Orthorhombic Fr2PtICl3 from first principles

Fr2PtICl3 was modelled from Fr2PtCl4 (P4/mmm; itself a constructed crystal) by replacing 25% of the Cl by I in an ordered pattern.

We optimised the atoms and lattice with plane-wave HSE06 in VASP, keeping the symmetry. We then ran the hybrid DD-RSH-CAM (VASP) on the result. For comparison we relaxed it with r2SCAN (VASP).

Computing times, on virtual CPUs of a shared Intel Xeon server
Method | k-points | One run
HSE06 (VASP) | 2×2×3 | 5.8 min on 4 CPUs
r2SCAN (VASP) | 3×3×5 | 3.3 min on 1 CPU
DD-RSH-CAM (VASP) | 2×2×3 | 2.8 min on 4 CPUs
One run is the wall time to compute the 7-atom cell from scratch, at fixed geometry with those k-points, plus any analysis of its bands, orbitals and charges, which differs between methods. One run of DD-RSH-CAM (VASP) leaves out the run for its permittivity. Semilocal runs correct the energies, forces and stresses of HSE06 (VASP) for a coarse k-mesh, and a single run's time leaves them out.

Spin-orbit coupling is left out of the properties listed below, though the crystal holds I and Pt. The formation energy's elemental references include the I2 molecule. Optical values are for the mean permittivity over polarisations, from direct transitions, broadened by 0.1 eV or more, and lack excitons, local fields and phonons. They have a k-mesh of their own (6×6×10), which can leave them a few per cent off. For DD-RSH-CAM they come from the transitions of r2SCAN, all moved by the difference between the direct gaps, which can jump by a few tenths of an eV where that gap changes its k-point or its bands. For HSE06 they come from its own bands, often on a coarser mesh. The onset of absorption is not the band gap. In tests on known crystals, it was typically 23% too low in PBEsol and 8% too low in r2SCAN, but 9% too high with the hybrid HSE06. In tests on transparent crystals, the index at 589 nm was typically 11% too high in PBEsol and 6% too high in r2SCAN, and 3 or 4% off with the hybrid HSE06. DD-RSH-CAM is a range-separated dielectric-dependent hybrid on PBE, with full exact exchange at short range and a share 1/ε∞ at long range. Its range is here the published mean, and isn't fitted. By the cell's electronic permittivity in PBEsol, 1/ε∞ is 35.2%. The HSE06 k-mesh is coarse, which can put its gap about 0.05 eV off.

data_Fr2PtICl3
_symmetry_space_group_name_H-M 'Amm2'
_symmetry_Int_Tables_number 38
_cell_length_a 4.984
_cell_length_b 11.608
_cell_length_c 10.454
_cell_angle_alpha 90
_cell_angle_beta 90
_cell_angle_gamma 90
loop_
_atom_site_label
_atom_site_fract_x
_atom_site_fract_y
_atom_site_fract_z
I1 0 0 0.2462
Cl1 0 0 0.7745
Cl2 0 0.301 0.4967
Pt1 0 0 0.9986
Fr1 0.5 0.271 0.2437

Band gap (eV): HSE06 gives 3.13, r2SCAN gives 2.01, DD-RSH-CAM gives 5.17
Formation energy (eV/atom): HSE06 gives −1.398, r2SCAN gives −1.469
Volume per atom (Å³): HSE06 gives 43.20, r2SCAN gives 41.72
Onset of strong absorption (10 per μm), in eV: HSE06 gives 4.84, r2SCAN gives 3.91, DD-RSH-CAM gives 6.99
Reflectance at 589 nm (%): HSE06 gives 7.4, r2SCAN gives 9.3, DD-RSH-CAM gives 5.9

In HSE06 the gap is direct; the valence edge is mainly Pt d and I p; the conduction edge is mainly Pt d.

At 0 K, PBEsol in the program VASP finds no imaginary vibration at the zone centre. Its HSE06 energy of mixing from Fr2PtCl4 and Fr2PtI4 in the P4/mmm structure is +5 meV/atom.